Relaxed point defects in Ba3GeO (Pnma)

Each is one defect in a periodic cell, named by the atoms that it adds and removes. Nearby atoms may have rearranged, and its site needn't be the most stable one. Unless it was free, the lattice is the bulk crystal's, which may come from another functional.

Ba in place of one O atom (Ba37Ge12O11, charge -2), relaxed in r2SCAN:
60
Lattice="7.6369 0 -7.5479 0 -10.7743 0 -7.6369 0 -15.0957" pbc="T T T"
Ba -0.164 -7.833 -19.753
Ge -3.48 -8.051 -18.869
O -0.008 -5.401 -18.872
Ba -0.004 -0.019 -18.864
Ba 0.147 -2.974 -17.975
Ba -5.271 -10.38 -17.421
Ba 2.228 -5.899 -17.27
Ba 2.534 -10.188 -17.221
Ba -1.67 -6.037 -16.68
Ba -1.571 -10.168 -16.278
Ba -3.512 -2.722 -15.776
O -3.826 -5.398 -15.097
O -3.825 -0.009 -15.097
Ge 0.447 -7.951 -14.998
Ge -0.353 -2.688 -14.758
Ba -4.148 -8.076 -14.42
Ba 3.776 -8.037 -14.43
Ba -6.077 -0.633 -13.917
Ba 1.618 -4.981 -13.511
Ba -5.988 -4.764 -13.515
Ba 1.542 -0.356 -13.536
Ba -2.187 -5 -12.894
Ba -2.378 -0.412 -12.771
Ba -0.102 -8.089 -11.827
Ge 3.492 -2.691 -11.467
O 0.032 -5.383 -11.303
Ge -4.18 -2.739 -11.329
O -0.029 -0.011 -11.324
Ge 4.133 -8.102 -11.186
Ge -3.344 -7.945 -11.22
Ba 0.126 -2.693 -10.83
Ba 2.245 -10.381 -9.779
Ba 2.18 -5.863 -9.731
Ba -1.505 -10.359 -9.078
Ba 6.084 -10.437 -9.114
Ba -1.593 -5.768 -9.132
Ba 6.007 -5.815 -9.143
Ba 3.853 -2.757 -8.219
Ba -3.71 -2.683 -8.101
Ge 7.181 -2.848 -7.665
Ge 0.291 -8.087 -7.579
O 3.777 -5.422 -7.559
O 3.708 -0.087 -7.62
O -3.716 -10.707 -7.481
O -3.786 -5.372 -7.545
Ge -0.297 -2.708 -7.527
Ba 3.707 -8.112 -7.002
Ba 1.586 -5.023 -5.974
Ba 1.498 -0.438 -6.023
Ba -2.189 -4.931 -5.375
Ba 5.402 -4.898 -5.382
Ba 5.094 -0.607 -5.426
Ba -2.254 -0.413 -5.325
Ba -0.135 -8.098 -4.274
Ge 3.335 -2.852 -3.883
O -0.042 -5.411 -3.802
O 0.021 -0.005 -3.778
Ba 0.092 -2.704 -3.284
Ba 2.171 -5.792 -2.206
Ge 0.334 -8.105 -0.329

Ba in place of one O atom (Ba37Ge12O11, charge +3, atomic moments summing to 0.5 μB), relaxed in r2SCAN:
60
Lattice="7.6369 0 -7.5479 0 -10.7743 0 -7.6369 0 -15.0957" pbc="T T T"
Ba -0.062 -7.706 -19.67
O 0.002 -5.392 -18.874
Ba -0.007 -0.001 -18.859
Ge -3.223 -8.255 -18.759
Ba 0.066 -3.078 -18.078
Ba 2.276 -5.919 -17.221
Ba 2.647 -10.225 -17.086
Ba -1.639 -6.047 -16.643
Ba -1.712 -10.261 -16.208
Ba -3.525 -2.78 -15.77
Ge -7.334 -8.141 -15.289
Ge 0.505 -8.123 -15.24
O -3.818 -5.39 -15.1
O -3.824 -0.006 -15.096
Ge -0.303 -2.634 -14.913
Ba -4.115 -7.998 -14.431
Ba 3.908 -8.027 -14.39
Ba -5.93 -0.514 -13.968
Ba -5.997 -4.734 -13.557
Ba 1.64 -4.956 -13.513
Ba 1.607 -0.387 -13.507
Ba -2.249 -4.858 -12.83
Ba -2.314 -0.389 -12.704
Ba -0.13 -8.059 -11.992
Ge 3.489 -2.733 -11.468
O -0.023 -5.368 -11.378
Ge -4.407 -2.534 -11.434
O -0.009 -10.749 -11.349
Ge -3.396 -7.958 -11.262
Ge 4.149 -8.047 -11.182
Ba 0.181 -2.674 -10.81
Ba 2.237 -10.293 -9.804
Ba 2.162 -5.869 -9.748
Ba 6.033 -10.392 -9.142
Ba -1.549 -5.821 -9.132
Ba 5.998 -5.822 -9.139
Ba -1.409 -10.349 -9.036
Ba 3.734 -2.752 -8.259
Ba -3.676 -2.716 -8.124
Ge 0.302 -8.059 -7.551
O -3.76 -5.363 -7.561
O 3.643 -0.069 -7.629
O -3.639 -10.709 -7.472
O 3.763 -5.417 -7.542
Ge -0.298 -2.718 -7.55
Ge 7.137 -2.655 -7.413
Ba 3.68 -8.064 -6.977
Ba 1.414 -0.43 -6.064
Ba 1.551 -4.959 -5.973
Ba 4.995 -0.554 -5.564
Ba -2.158 -4.911 -5.355
Ba 5.366 -4.861 -5.432
Ba -2.235 -0.487 -5.296
Ba -0.18 -8.106 -4.292
Ge 3.4 -2.822 -3.844
O 0.011 -0.031 -3.753
O 0.026 -5.412 -3.727
Ba 0.132 -2.722 -3.112
Ba 2.312 -10.396 -2.39
Ba 2.253 -5.923 -2.276

Ba in place of one O atom (Ba37Ge12O11, charge +1, atomic moments summing to 0.5 μB), relaxed in r2SCAN:
60
Lattice="7.6369 0 -7.5479 0 -10.7743 0 -7.6369 0 -15.0957" pbc="T T T"
Ba -0.007 -7.761 -19.766
Ba -0.003 -10.773 -18.865
O 0.001 -5.389 -18.873
Ge -3.226 -8.247 -18.776
Ba 0.009 -3.017 -17.98
Ba 2.248 -5.889 -17.248
Ba 2.607 -10.155 -17.133
Ba -1.626 -6.06 -16.661
Ba -1.652 -10.254 -16.229
Ba -3.53 -2.774 -15.77
Ge -7.287 -8.083 -15.407
Ge 0.514 -8.07 -15.164
O -3.818 -5.39 -15.099
O -3.822 -0.005 -15.097
Ge -0.351 -2.695 -14.79
Ba -4.11 -8.004 -14.429
Ba 3.88 -8.021 -14.4
Ba -5.987 -0.524 -13.956
Ba 1.631 -4.977 -13.507
Ba -6.008 -4.719 -13.537
Ba 1.577 -0.383 -13.536
Ba -2.245 -4.885 -12.825
Ba -2.343 -0.396 -12.735
Ba -0.123 -8.067 -11.948
Ge 3.497 -2.712 -11.468
Ge -4.405 -2.54 -11.417
O -0.007 -10.757 -11.347
O 0.001 -5.374 -11.339
Ge 4.141 -8.067 -11.181
Ge -3.361 -7.904 -11.245
Ba 0.184 -2.68 -10.829
Ba 2.243 -10.321 -9.791
Ba 2.171 -5.879 -9.738
Ba 6.063 -10.397 -9.113
Ba -1.435 -10.345 -9.058
Ba -1.548 -5.806 -9.114
Ba 6.008 -5.802 -9.145
Ba 3.761 -2.759 -8.249
Ba -3.703 -2.692 -8.129
Ge 0.315 -8.078 -7.554
O -3.763 -5.35 -7.56
O 3.662 -0.077 -7.609
O -3.658 -10.702 -7.492
O 3.766 -5.43 -7.543
Ge -0.311 -2.702 -7.548
Ge 7.127 -2.71 -7.488
Ba 3.707 -8.089 -6.971
Ba 1.55 -4.974 -5.99
Ba 1.439 -0.434 -6.043
Ba 5.033 -0.625 -5.515
Ba -2.169 -4.902 -5.365
Ba 5.393 -4.889 -5.404
Ba -2.24 -0.458 -5.31
Ba -0.183 -8.101 -4.274
Ge 3.363 -2.877 -3.86
O 0.002 -5.407 -3.765
O 0.01 -0.023 -3.755
Ba 0.126 -2.714 -3.157
Ba 2.342 -10.388 -2.361
Ba 2.248 -5.895 -2.279

Ba in place of one O atom (Ba37Ge12O11, charge -1, atomic moments summing to 0.4 μB), loosely relaxed in r2SCAN:
60
Lattice="7.6369 0 -7.5479 0 -10.7743 0 -7.6369 0 -15.0957" pbc="T T T"
Ba -0.066 -7.814 -19.783
O -0.007 -5.4 -18.873
Ba -0.002 -0.016 -18.869
Ge -3.334 -8.17 -18.835
Ba 0.052 -2.989 -17.95
Ba 2.227 -5.89 -17.261
Ba 2.549 -10.136 -17.174
Ba -1.647 -6.07 -16.669
Ba -1.586 -10.205 -16.261
Ba -3.517 -2.746 -15.778
O -3.825 -5.397 -15.098
O -3.825 -0.008 -15.098
Ge 0.481 -7.985 -15.015
Ge -0.37 -2.695 -14.731
Ba -4.135 -8.048 -14.418
Ba 3.808 -8.025 -14.406
Ba -6.064 -0.594 -13.937
Ba 1.613 -4.981 -13.497
Ba -6.007 -4.728 -13.527
Ba 1.549 -0.367 -13.52
Ba -2.234 -4.951 -12.846
Ba -2.39 -0.399 -12.75
Ba -0.135 -8.08 -11.845
Ge 3.484 -2.695 -11.476
Ge -4.323 -2.624 -11.362
O 0.008 -5.38 -11.302
O -0.03 -0.002 -11.322
Ge 4.144 -8.099 -11.175
Ge -3.368 -7.918 -11.225
Ba 0.15 -2.689 -10.83
Ba 2.249 -10.357 -9.785
Ba 2.178 -5.885 -9.732
Ba 6.012 -5.815 -9.154
Ba -1.496 -10.355 -9.075
Ba 6.078 -10.428 -9.13
Ba -1.585 -5.793 -9.115
Ba 3.82 -2.77 -8.243
Ba -3.736 -2.685 -8.12
Ge 0.307 -8.087 -7.575
O 3.774 -5.435 -7.556
Ge 7.146 -2.811 -7.64
O 3.697 -0.095 -7.615
O -3.706 -10.7 -7.487
O -3.785 -5.36 -7.546
Ge -0.317 -2.705 -7.53
Ba 3.728 -8.11 -6.982
Ba 1.576 -5.001 -5.988
Ba 1.487 -0.441 -6.028
Ba 5.079 -0.658 -5.475
Ba -2.188 -4.911 -5.371
Ba 5.4 -4.905 -5.389
Ba -2.259 -0.437 -5.318
Ba -0.159 -8.105 -4.274
Ge 3.358 -2.876 -3.877
O -0.018 -5.416 -3.801
O 0.02 -0.018 -3.78
Ba 0.124 -2.716 -3.262
Ba 2.375 -10.396 -2.348
Ba 2.22 -5.842 -2.254
Ge 0.355 -8.098 -0.364

Ba in place of one Ge atom (Ba37Ge11O12, charge +2, atomic moments summing to 0.7 μB), relaxed in r2SCAN:
60
Lattice="7.6369 0 -7.5479 0 -10.7743 0 -7.6369 0 -15.0957" pbc="T T T"
Ba -0.162 -8.106 -19.378
O 0.006 -0.061 -18.9
O 0.041 -5.409 -18.849
Ge -3.468 -8.041 -18.718
Ba 0.315 -2.704 -18.365
Ba 2.345 -5.702 -17.389
Ba 2.295 -10.446 -17.347
Ba -2.047 -5.175 -17.058
Ba -1.771 -0.012 -16.843
Ba -4.047 -2.656 -15.482
Ba -0.264 -7.712 -15.306
Ge -7.448 -8.065 -15.111
O -3.897 -5.371 -15.087
O -3.883 -0.012 -15.111
Ge -0.259 -2.758 -15.039
Ba -4.024 -8.081 -14.558
Ba 3.937 -8.098 -14.529
Ba -6.042 -5.056 -13.503
Ba 1.65 -0.428 -13.458
Ba -6.073 -0.306 -13.517
Ba 1.728 -4.941 -13.359
Ba -2.167 -4.949 -12.942
Ba -2.163 -0.454 -12.935
Ba -0.146 -8.093 -11.594
Ge 3.55 -2.733 -11.42
Ge -3.518 -8.087 -11.318
Ge -4.019 -2.695 -11.331
O 0.032 -0.033 -11.292
Ge 4.132 -8.081 -11.219
O 0.024 -5.364 -11.244
Ba 0.154 -2.696 -10.715
Ba 2.264 -10.356 -9.723
Ba 2.177 -5.852 -9.659
Ba 5.934 -5.859 -9.258
Ba 6.039 -10.35 -9.152
Ba -1.577 -10.466 -9.114
Ba -1.596 -5.749 -9.116
Ba 3.945 -2.699 -8.178
Ba -3.707 -2.699 -8.02
Ge 0.254 -8.122 -7.672
O 3.844 -5.391 -7.551
O -3.816 -5.406 -7.545
Ge 7.442 -2.672 -7.484
O -3.788 -0.018 -7.522
O 3.843 -0.019 -7.549
Ge -0.222 -2.721 -7.419
Ba 3.74 -8.099 -6.922
Ba 1.636 -0.443 -5.972
Ba 1.72 -4.959 -5.882
Ba 5.569 -4.938 -5.562
Ba -2.118 -4.948 -5.381
Ba 5.45 -0.505 -5.42
Ba -2.196 -0.462 -5.332
Ba -0.121 -8.115 -4.419
O 0.016 -5.404 -3.794
O 0.031 -0.004 -3.787
Ge 3.677 -2.754 -3.725
Ba 0.191 -2.687 -3.21
Ba 2.191 -10.302 -2.215
Ba 2.048 -5.908 -2.134

Ba in place of one Ge atom (Ba37Ge11O12, charge +4), loosely relaxed in r2SCAN:
60
Lattice="7.6369 0 -7.5479 0 -10.7743 0 -7.6369 0 -15.0957" pbc="T T T"
Ba -0.151 -8.099 -19.313
O 0.078 -5.358 -18.852
O 0.06 -0.024 -18.908
Ge -3.382 -8.083 -18.556
Ba 0.422 -2.703 -18.39
Ba 2.299 -5.859 -17.353
Ba 2.289 -10.439 -17.319
Ba -2.032 -0.413 -17.187
Ba -1.842 -5.253 -16.909
Ba -4.091 -2.681 -15.389
O -3.746 -10.693 -15.111
Ba -0.836 -8.688 -15.143
Ge -7.541 -8.079 -15.091
O -3.873 -5.34 -15.098
Ge -0.244 -2.45 -15.042
Ba -4.282 -8.017 -14.649
Ba 3.902 -8.081 -14.535
Ba -6.063 -5.058 -13.502
Ba 1.652 -4.914 -13.463
Ba -6.039 -0.252 -13.514
Ba 1.786 -0.455 -13.332
Ba -2.151 -5.025 -12.944
Ba -2.202 -0.504 -12.851
Ge -3.429 -8.056 -11.47
Ba -0.062 -8.056 -11.395
Ge 3.562 -2.712 -11.418
O 0.044 -10.755 -11.316
Ge 4.088 -8.053 -11.285
O 0.052 -5.334 -11.285
Ge -3.98 -2.742 -11.341
Ba 0.162 -2.674 -10.728
Ba 2.279 -10.336 -9.676
Ba 2.251 -5.769 -9.692
Ba 6.012 -10.314 -9.204
Ba 5.993 -5.837 -9.213
Ba -1.55 -10.485 -9.077
Ba -1.586 -5.645 -9.098
Ba 3.966 -2.693 -8.191
Ba -3.718 -2.698 -8.042
Ge 0.238 -8.073 -7.714
O -3.775 -10.755 -7.55
O 3.859 -10.761 -7.555
O -3.824 -5.396 -7.565
O 3.867 -5.37 -7.534
Ge 7.48 -2.659 -7.478
Ge -0.237 -2.67 -7.438
Ba 3.776 -8.054 -6.846
Ba 1.665 -4.921 -5.958
Ba 1.668 -0.427 -5.953
Ba 5.534 -0.473 -5.573
Ba 5.551 -4.883 -5.498
Ba -2.141 -4.925 -5.366
Ba -2.139 -0.454 -5.358
Ba -0.141 -8.072 -4.421
O 0.045 -10.745 -3.8
O 0.032 -5.382 -3.808
Ge 3.678 -2.742 -3.705
Ba 0.189 -2.666 -3.211
Ba 2.123 -10.251 -2.19
Ba 2.134 -5.794 -2.232

Ba in place of one Ge atom (Ba37Ge11O12, charge -2), relaxed in r2SCAN:
60
Lattice="7.6369 0 -7.5479 0 -10.7743 0 -7.6369 0 -15.0957" pbc="T T T"
Ba -0.132 -8.091 -19.48
O -0.026 -5.342 -18.964
Ge -3.648 -8.082 -18.866
O 0.002 -0.017 -18.924
Ba 0.098 -2.681 -18.314
Ba 2.14 -5.81 -17.365
Ba 2.267 -10.475 -17.317
Ba -5.408 -10.347 -17.255
Ba -1.83 -5.708 -16.875
Ba -1.587 -10.296 -16.69
Ba -3.668 -2.669 -15.663
Ge -7.475 -8.09 -15.221
O -3.838 -10.769 -15.101
Ba 0.43 -7.613 -15.064
O -3.899 -5.34 -15.103
Ge -0.222 -2.643 -15.042
Ba 3.899 -8.127 -14.554
Ba -3.966 -8.053 -14.44
Ba -5.964 -4.894 -13.473
Ba -6.013 -0.41 -13.504
Ba 1.671 -4.934 -13.414
Ba 1.659 -0.482 -13.423
Ba -2.122 -4.993 -12.989
Ba -2.166 -0.437 -12.956
Ba -0.177 -8.11 -11.676
Ge 3.567 -2.768 -11.366
Ge -4.041 -2.742 -11.381
O 0.019 -0.073 -11.268
Ge -3.555 -8.121 -11.193
Ge 4.128 -8.1 -11.186
O 0.001 -5.343 -11.234
Ba 0.114 -2.71 -10.703
Ba 2.222 -10.362 -9.723
Ba 2.13 -5.847 -9.692
Ba 5.931 -5.826 -9.258
Ba 6.025 -10.376 -9.158
Ba -1.731 -5.764 -9.213
Ba -1.616 -10.466 -9.14
Ba -3.788 -2.742 -8.103
Ba 3.917 -2.701 -8.118
Ge 0.179 -8.111 -7.664
O 3.802 -5.387 -7.576
O 3.806 -0.014 -7.552
O -3.798 -5.387 -7.52
Ge 7.375 -2.66 -7.483
O -3.774 -0.063 -7.51
Ge -0.248 -2.699 -7.407
Ba 3.714 -8.085 -7.034
Ba 1.672 -4.984 -5.901
Ba 1.617 -0.405 -5.946
Ba 5.515 -4.944 -5.492
Ba -2.141 -4.96 -5.421
Ba -2.213 -0.478 -5.36
Ba 5.406 -0.423 -5.345
Ba -0.103 -8.116 -4.36
Ge 3.571 -2.767 -3.852
O 0.007 -5.398 -3.784
O 0.019 -0.019 -3.779
Ba 0.174 -2.688 -3.208
Ba 2.114 -5.841 -2.127

Ba in place of one Ge atom (Ba37Ge11O12, charge +3, atomic moments summing to 0.3 μB), relaxed in r2SCAN:
60
Lattice="7.6369 0 -7.5479 0 -10.7743 0 -7.6369 0 -15.0957" pbc="T T T"
Ba -0.16 -8.102 -19.399
O 0.045 -5.4 -18.853
O 0.027 -0.052 -18.885
Ge -3.434 -8.034 -18.655
Ba 0.337 -2.696 -18.339
Ba 2.311 -5.735 -17.355
Ba 2.303 -10.409 -17.336
Ba -2.095 -5.088 -17.146
Ba -1.766 -0.035 -16.848
Ba -4.06 -2.668 -15.458
Ba -0.396 -7.589 -15.291
Ge -7.441 -8.064 -15.14
O -3.861 -5.391 -15.099
O -3.878 -0.023 -15.113
Ge -0.257 -2.823 -15.028
Ba -4.08 -8.093 -14.604
Ba 3.975 -8.099 -14.562
Ba -6.018 -5.057 -13.499
Ba 1.632 -0.429 -13.468
Ba -6.08 -0.317 -13.515
Ba 1.805 -4.924 -13.304
Ba -2.158 -4.946 -12.927
Ba -2.176 -0.446 -12.935
Ba -0.149 -8.117 -11.48
Ge -3.494 -8.095 -11.362
Ge 3.553 -2.732 -11.41
Ge 4.099 -8.06 -11.293
O 0.035 -5.386 -11.256
Ge -4.021 -2.689 -11.336
O 0.035 -0.041 -11.294
Ba 0.159 -2.704 -10.721
Ba 2.273 -10.349 -9.722
Ba 2.18 -5.861 -9.648
Ba 5.933 -5.858 -9.259
Ba -1.567 -10.553 -9.086
Ba 6.037 -10.34 -9.145
Ba -1.577 -5.683 -9.099
Ba 3.944 -2.701 -8.175
Ba -3.732 -2.704 -8.043
Ge 0.226 -8.132 -7.706
O 3.843 -5.4 -7.552
O -3.803 -5.41 -7.548
Ge 7.457 -2.694 -7.487
O -3.8 -0.022 -7.527
O 3.845 -0.012 -7.543
Ge -0.231 -2.714 -7.434
Ba 3.743 -8.099 -6.882
Ba 1.628 -0.449 -5.977
Ba 1.719 -4.94 -5.888
Ba 5.59 -4.924 -5.602
Ba -2.091 -4.933 -5.383
Ba 5.463 -0.516 -5.429
Ba -2.183 -0.485 -5.338
Ba -0.129 -8.117 -4.402
O 0.023 -5.408 -3.793
O 0.023 -0.009 -3.787
Ge 3.678 -2.74 -3.724
Ba 0.188 -2.691 -3.2
Ba 2.178 -10.322 -2.219
Ba 2.029 -5.918 -2.123

Ba in place of one Ge atom (Ba37Ge11O12, charge +1, atomic moments summing to 0.4 μB), relaxed in r2SCAN:
60
Lattice="7.6369 0 -7.5479 0 -10.7743 0 -7.6369 0 -15.0957" pbc="T T T"
Ba -0.175 -8.102 -19.406
O 0.019 -5.41 -18.852
O -0.005 -0.051 -18.887
Ge -3.505 -8.022 -18.741
Ba 0.302 -2.694 -18.353
Ba 2.322 -5.704 -17.385
Ba 2.258 -10.426 -17.293
Ba -2.076 -5.154 -17.077
Ba -1.708 -10.685 -16.763
Ba -4.051 -2.644 -15.491
Ba -0.137 -7.594 -15.377
Ge -7.447 -8.076 -15.146
O -3.916 -5.347 -15.09
O -3.886 -0.016 -15.112
Ge -0.266 -2.81 -15.04
Ba -3.936 -8.065 -14.525
Ba 3.887 -8.105 -14.52
Ba -6.032 -5.053 -13.493
Ba 1.652 -0.478 -13.458
Ba -6.053 -0.289 -13.493
Ba 1.749 -4.897 -13.335
Ba -2.165 -4.947 -12.954
Ba -2.14 -0.466 -12.96
Ba -0.121 -8.106 -11.698
Ge 3.578 -2.75 -11.401
Ge -4.022 -2.658 -11.359
O 0.021 -5.371 -11.25
O 0.034 -0.046 -11.299
Ge -3.53 -8.104 -11.244
Ge 4.128 -8.088 -11.221
Ba 0.127 -2.707 -10.685
Ba 2.243 -10.359 -9.713
Ba 2.158 -5.867 -9.66
Ba 5.923 -5.848 -9.26
Ba -1.61 -10.432 -9.147
Ba 6.042 -10.372 -9.143
Ba -1.615 -5.813 -9.146
Ba 3.936 -2.708 -8.171
Ba -3.674 -2.707 -8.072
Ge 0.251 -8.142 -7.671
O 3.836 -5.396 -7.554
O -3.804 -5.4 -7.546
Ge 7.45 -2.675 -7.468
O -3.786 -0.034 -7.511
O 3.84 -0.03 -7.538
Ge -0.222 -2.719 -7.412
Ba 3.755 -8.108 -6.932
Ba 1.633 -0.448 -5.967
Ba 1.717 -4.969 -5.878
Ba 5.572 -4.945 -5.568
Ba -2.106 -4.942 -5.409
Ba -2.186 -0.479 -5.351
Ba 5.442 -0.504 -5.379
Ba -0.118 -8.123 -4.393
O 0.011 -5.412 -3.791
Ge 3.65 -2.774 -3.753
O 0.033 -0.015 -3.783
Ba 0.175 -2.696 -3.203
Ba 2.203 -10.293 -2.198
Ba 2.026 -5.93 -2.105

Ba in place of one Ge atom (Ba37Ge11O12, charge -1, atomic moments summing to 0.4 μB), loosely relaxed in r2SCAN:
60
Lattice="7.6369 0 -7.5479 0 -10.7743 0 -7.6369 0 -15.0957" pbc="T T T"
Ba -0.135 -8.078 -19.494
O 0.001 -5.338 -18.972
Ge -3.617 -8.075 -18.854
O -0.012 -0.012 -18.919
Ba 0.133 -2.68 -18.313
Ba 2.2 -5.753 -17.383
Ba 2.26 -10.483 -17.316
Ba -5.425 -10.33 -17.261
Ba -1.83 -5.641 -16.879
Ba -1.646 -10.365 -16.74
Ba -3.708 -2.659 -15.652
Ge -7.43 -8.081 -15.198
O -3.833 -10.768 -15.104
Ba 0.202 -7.757 -15.118
O 3.777 -5.423 -15.078
O -3.913 -5.32 -15.101
Ge -0.225 -2.615 -15.049
Ba 3.969 -8.13 -14.519
Ba -3.949 -8.046 -14.479
Ba -6.016 -4.891 -13.526
Ba -6.009 -0.4 -13.5
Ba 1.651 -4.913 -13.396
Ba 1.644 -0.427 -13.438
Ba -2.182 -4.971 -12.953
Ba -2.162 -0.486 -12.933
Ba -0.155 -8.094 -11.588
Ge 3.54 -2.765 -11.391
Ge -4.08 -2.698 -11.353
O 0.02 -0.059 -11.255
Ge -3.532 -8.107 -11.23
Ge 4.138 -8.091 -11.18
O -0.004 -5.345 -11.24
Ba 0.132 -2.702 -10.687
Ba 2.253 -10.37 -9.731
Ba 2.152 -5.842 -9.686
Ba 5.96 -5.837 -9.237
Ba -1.692 -5.747 -9.171
Ba -1.614 -10.49 -9.125
Ba 6.05 -10.367 -9.149
Ba -3.761 -2.734 -8.085
Ba 3.947 -2.71 -8.123
Ge 0.201 -8.117 -7.697
O 3.813 -5.39 -7.575
O 3.815 -0.022 -7.559
Ge 7.369 -2.635 -7.491
O -3.769 -0.065 -7.507
Ge -0.267 -2.721 -7.406
Ba 3.728 -8.095 -7.037
Ba 1.618 -0.429 -5.962
Ba 1.669 -4.978 -5.921
Ba 5.503 -4.966 -5.477
Ba -2.146 -4.984 -5.405
Ba -2.201 -0.498 -5.35
Ba 5.413 -0.427 -5.374
Ba -0.082 -8.12 -4.352
O 0.008 -5.399 -3.794
Ge 3.592 -2.755 -3.839
O 0.024 -0.025 -3.784
Ba 0.176 -2.695 -3.212
Ba 2.112 -5.859 -2.131

Ba in place of one Ge atom (Ba37Ge11O12, charge -3, atomic moments summing to 0.3 μB), relaxed in r2SCAN:
60
Lattice="7.6369 0 -7.5479 0 -10.7743 0 -7.6369 0 -15.0957" pbc="T T T"
Ba -0.099 -8.085 -19.495
O -0.014 -5.341 -18.989
Ge -3.628 -8.082 -18.858
O -0.013 -0.025 -18.932
Ba 0.124 -2.687 -18.314
Ba 2.224 -10.486 -17.28
Ba 2.18 -5.785 -17.332
Ba -5.417 -10.335 -17.238
Ba -1.838 -5.668 -16.912
Ba -1.653 -10.378 -16.729
Ba -3.697 -2.667 -15.647
Ge -7.448 -8.085 -15.25
Ba 0.093 -7.857 -15.103
O -3.916 -5.323 -15.113
Ge -0.245 -2.633 -15.066
O -3.857 0.001 -15.093
Ba 3.858 -8.079 -14.519
Ba -3.949 -8.055 -14.423
Ba 1.623 -4.961 -13.492
Ba -5.981 -4.896 -13.485
Ba -6.01 -0.398 -13.497
Ba 1.644 -0.448 -13.447
Ba -2.139 -4.993 -12.978
Ba -2.152 -0.447 -12.939
Ba -0.107 -8.114 -11.629
Ge -4.079 -2.701 -11.382
Ge 3.609 -2.738 -11.371
O 0.031 -0.081 -11.257
O 0.007 -5.334 -11.228
Ge -3.544 -8.123 -11.149
Ge 4.129 -8.116 -11.146
Ba 0.154 -2.713 -10.717
Ba 2.24 -10.393 -9.717
Ba 2.172 -5.82 -9.722
Ba 6.033 -10.389 -9.157
Ba -1.685 -5.783 -9.188
Ba 5.944 -5.829 -9.245
Ba -1.63 -10.417 -9.141
Ba -3.725 -2.714 -8.101
Ba 3.914 -2.704 -8.104
Ge 0.245 -8.104 -7.658
O 3.813 -5.387 -7.576
O -3.732 -5.332 -7.531
Ge 7.364 -2.653 -7.484
O -3.761 -0.054 -7.511
O 3.819 -0.019 -7.542
Ge -0.208 -2.702 -7.402
Ba 3.72 -8.086 -7.053
Ba 1.678 -5.009 -5.901
Ba 1.634 -0.396 -5.935
Ba 5.513 -4.947 -5.492
Ba -2.141 -4.938 -5.425
Ba -2.217 -0.44 -5.367
Ba 5.411 -0.419 -5.348
Ba -0.11 -8.113 -4.362
Ge 3.577 -2.764 -3.852
O 0.005 -5.402 -3.784
O 0.025 -0.019 -3.777
Ba 0.143 -2.692 -3.218
Ba 2.109 -5.852 -2.126
